Relaxed structures from a DFT study of gaseous AlH2(AsH3); name: (arsine)dihydridoaluminium

They can include metastable forms and fragments. An ion may have rearranged or come apart. Learned potentials proposed many of the starting structures.

The neutral form of AlH2(AsH3) (1 Al, 1 As and 5 H atoms, doublet), relaxed in ωB97X-D3(BJ):
7
pbc="F F F"
Al 0.284 -1.403 0.977
H 0.086 -0.632 2.363
H 1.757 -1.657 0.411
As -0.354 0.534 -0.582
H -1.752 1.07 -0.45
H 0.363 1.86 -0.667
H -0.383 0.228 -2.052

The cation of AlH2(AsH3) (1 Al, 1 As and 5 H atoms, charge +1, singlet), relaxed in ωB97X-D3(BJ):
7
pbc="F F F"
Al 0.25 -1.273 0.895
H -0.518 -1.111 2.237
H 1.2 -2.249 0.144
As -0.166 0.766 -0.554
H -1.494 1.427 -0.381
H 0.795 1.885 -0.312
H -0.067 0.555 -2.028

The anion of AlH2(AsH3) (1 Al, 1 As and 5 H atoms, charge -1, singlet), relaxed in ωB97X-D3(BJ):
7
pbc="F F F"
Al 0.082 -1.639 0.965
H 0.199 -0.581 2.266
H 1.663 -1.503 0.404
As -0.315 0.494 -0.497
H -1.702 1.117 -0.502
H 0.375 1.868 -0.641
H -0.301 0.245 -1.994
